Relaxed surfaces of Cs3IrF7 (P4/mbm)

Miller indices refer to the conventional cell with roughly a = 8.7 Å, c = 6.4 Å. A slab's termination, or an adsorbate's site, needn't be the most stable one. Unless it was free, the lattice is the bulk crystal's, which may come from another functional.

A (100) slab (12 Cs, 28 F and 4 Ir atoms, net moment 4 μB), relaxed in r2SCAN:
44
Lattice="6.3472 0 0 0 8.4371 0 0 0 32.1998" pbc="T T F"
Cs 3.174 6.644 8.251
F 0 6.79 8.353
F 1.391 0.761 8.664
F 4.957 0.761 8.664
Ir 0 8.311 9.644
F 3.174 4.443 10.024
Cs 0 4.243 10.096
F 1.384 7.411 10.66
F 4.963 7.411 10.66
F 0 1.357 10.968
Cs 3.174 1.681 11.175
Cs 3.174 5.944 12.533
F 0 5.724 12.733
F 1.378 3.337 13.02
F 4.969 3.337 13.02
Cs 0 0.141 13.924
F 3.174 0.136 13.94
Ir 0 4.271 14.033
F 1.389 5.188 15.033
F 4.959 5.188 15.033
F 0 2.847 15.355
Cs 3.174 2.662 15.543
Cs 3.174 6.88 16.656
F 0 7.065 16.845
F 1.389 0.97 17.166
F 4.959 0.97 17.166
Ir 0 0.052 18.167
Cs 0 4.359 18.276
F 3.174 4.354 18.26
F 1.378 7.556 19.18
F 4.969 7.556 19.18
F 0 1.506 19.466
Cs 3.174 1.725 19.667
Cs 3.174 5.899 21.025
F 0 5.575 21.232
F 1.384 3.193 21.54
F 4.963 3.193 21.54
Cs 0 0.025 22.104
F 3.174 0.224 22.176
Ir 0 4.092 22.555
F 1.391 4.979 23.536
F 4.957 4.979 23.536
F 0 2.571 23.847
Cs 3.174 2.425 23.949

A (110) slab (12 Cs, 28 F and 4 Ir atoms, net moment 4 μB), relaxed in r2SCAN with the first 12 atoms held:
44
Lattice="6.3472 0 0 0 11.9319 0 0 0 28.3119" pbc="T T F"
F 1.392 8.949 12.546
F 4.955 8.949 12.546
F 0 2.983 13.1
Cs 3.174 2.983 13.41
Cs 0 0 14.156
F 3.174 0 14.156
Cs 0 5.966 14.156
F 3.174 5.966 14.156
Cs 3.174 8.949 14.902
F 0 8.949 15.212
F 1.392 2.983 15.766
F 4.955 2.983 15.766
F 3.174 0.35 8.5
Cs 0 11.811 8.53
Cs 3.174 2.984 8.876
F 0 2.928 9.115
F 1.372 8.994 9.852
F 4.975 8.994 9.852
F 1.383 1.643 11.106
F 4.964 1.643 11.106
Ir 0 2.985 11.111
F 1.408 4.303 11.119
F 4.939 4.303 11.119
F 0 6.988 11.209
Ir 0 8.959 11.201
Cs 3.174 11.178 11.188
Cs 3.174 6.748 11.261
F 0 10.949 11.263
F 0 4.983 17.049
Cs 3.174 0.782 17.051
F 0 1.022 17.103
Ir 0 2.993 17.111
Cs 3.174 5.212 17.124
F 1.383 7.609 17.206
F 4.964 7.609 17.206
Ir 0 8.951 17.201
F 1.408 10.269 17.193
F 4.939 10.269 17.193
F 1.372 3.028 18.46
F 4.975 3.028 18.46
F 0 8.894 19.197
Cs 3.174 8.95 19.436
Cs 0 5.845 19.781
F 3.174 6.316 19.812

A (210) slab (18 Cs, 42 F and 6 Ir atoms, net moment 6 μB), relaxed in r2SCAN with the first 26 atoms held:
66
Lattice="6.3472 0 0 0 18.866 0 0 0 29.2379" pbc="T T F"
F 0 11.929 12.257
Cs 3.174 18.158 12.435
F 0 7.488 12.809
Cs 3.174 7.782 12.907
F 1.392 5.226 13.501
F 4.955 5.226 13.501
F 1.392 10.017 13.652
F 4.955 10.017 13.652
Cs 0 1.887 14.086
F 3.174 1.887 14.086
Ir 0 11.32 14.086
F 1.392 12.622 14.52
F 4.955 12.622 14.52
F 1.392 17.413 14.67
F 4.955 17.413 14.67
Cs 3.174 14.857 15.265
F 0 15.151 15.363
Cs 3.174 4.481 15.736
F 0 10.71 15.914
F 0 4.383 16.031
Cs 0 7.546 15.972
F 3.174 7.546 15.972
Ir 0 16.979 15.972
Cs 3.174 10.612 16.208
F 0 18.808 16.582
Cs 3.174 0.236 16.68
Cs 3.174 0.441 8.117
F 0 0.449 8.271
F 3.174 3.123 8.566
Cs 0 3.506 8.736
F 1.375 17.469 9.877
F 4.973 17.469 9.877
Ir 0 18.774 10.192
F 1.379 1.223 10.534
F 4.968 1.223 10.534
Cs 0 9.311 10.625
F 3.174 9.703 10.746
F 1.347 5.997 10.897
F 5 5.997 10.897
Cs 3.174 3.476 11.44
F 0 3.697 11.649
Cs 3.174 12.192 11.993
F 0 18.301 12.115
Ir 0 5.602 12.214
Cs 0 15.334 12.323
F 3.174 15.117 12.412
F 1.383 16.533 17.255
F 4.964 16.533 17.255
F 1.438 2.591 17.567
F 4.909 2.591 17.567
Cs 0 13.25 17.674
F 3.174 13.005 17.78
Ir 0 3.885 17.908
F 1.435 5.181 18.253
F 4.912 5.181 18.253
F 1.389 10.212 18.48
F 4.958 10.212 18.48
Cs 3.174 7.625 18.951
F 0 7.931 19.074
F 0 3.387 19.779
Ir 0 9.785 19.764
Cs 3.174 3.355 19.875
F 0 11.687 20.377
Cs 3.174 11.89 20.357
F 1.409 9.368 20.993
F 4.938 9.368 20.993

A (310) slab (24 Cs, 56 F and 8 Ir atoms, net moment 8 μB), relaxed in r2SCAN with the first 44 atoms held:
88
Lattice="6.3472 0 0 0 26.6805 0 0 0 30.2812" pbc="T T F"
Ir 0 4.002 12.859
Ir 0 17.342 12.859
Cs 3.174 10.339 13.526
F 1.392 18.57 13.473
F 4.955 18.57 13.473
F 0 5.726 13.721
F 0 10.2 13.803
Cs 3.174 6.003 13.86
F 1.392 3.388 14.087
F 4.955 3.388 14.087
Cs 0 0 14.193
F 3.174 0 14.193
Cs 0 13.34 14.193
F 3.174 13.34 14.193
F 1.392 23.292 14.299
F 4.955 23.292 14.299
Cs 3.174 20.677 14.527
F 0 16.48 14.583
F 0 20.955 14.665
F 1.392 8.11 14.913
F 4.955 8.11 14.913
Cs 3.174 16.342 14.86
Ir 0 9.338 15.527
Ir 0 22.678 15.527
F 1.392 10.566 16.141
F 4.955 10.566 16.141
Cs 3.174 2.335 16.194
F 0 24.402 16.389
F 0 2.196 16.471
Cs 3.174 24.68 16.528
F 1.392 22.065 16.755
F 4.955 22.065 16.755
Cs 0 5.336 16.861
F 3.174 5.336 16.861
Cs 0 18.676 16.861
F 3.174 18.676 16.861
F 1.392 15.288 16.967
F 4.955 15.288 16.967
Cs 3.174 12.673 17.195
F 0 8.476 17.251
F 0 12.95 17.333
Cs 3.174 8.338 17.528
F 1.392 0.106 17.581
F 4.955 0.106 17.581
Cs 3.174 26.083 8.079
F 0 26.081 8.242
F 3.174 1.984 8.92
Cs 0 2.324 9.12
F 1.375 23.991 9.513
F 4.972 23.991 9.513
Ir 0 25.224 10.047
F 1.378 26.463 10.606
F 4.969 26.463 10.606
Cs 3.174 18.401 10.971
F 0 18.279 11.117
F 1.349 4.615 11.634
F 4.999 4.615 11.634
F 3.174 21.15 11.678
Cs 0 21.415 11.663
Cs 3.174 1.932 11.82
Cs 0 7.794 11.76
F 3.174 8.131 11.91
F 0 24.424 11.856
F 0 2.2 12.005
Cs 3.174 24.214 12.105
F 1.381 16.14 12.261
F 4.966 16.14 12.261
Ir 0 1.335 18.209
Ir 0 14.737 18.2
F 1.43 2.55 18.814
F 4.918 2.55 18.814
F 0 16.561 19.018
Cs 3.174 16.788 19.021
Cs 0 10.724 19.303
F 3.174 10.514 19.407
F 1.385 14.18 19.404
F 4.962 14.18 19.404
F 1.389 7.58 19.701
F 4.959 7.58 19.701
Cs 3.174 4.907 19.809
F 0 0.471 19.946
Cs 3.174 0.461 20.014
F 0 5.239 19.987
Ir 0 6.983 20.914
F 0 8.786 21.771
Cs 3.174 8.999 21.792
F 1.408 6.405 22.075
F 4.939 6.405 22.075
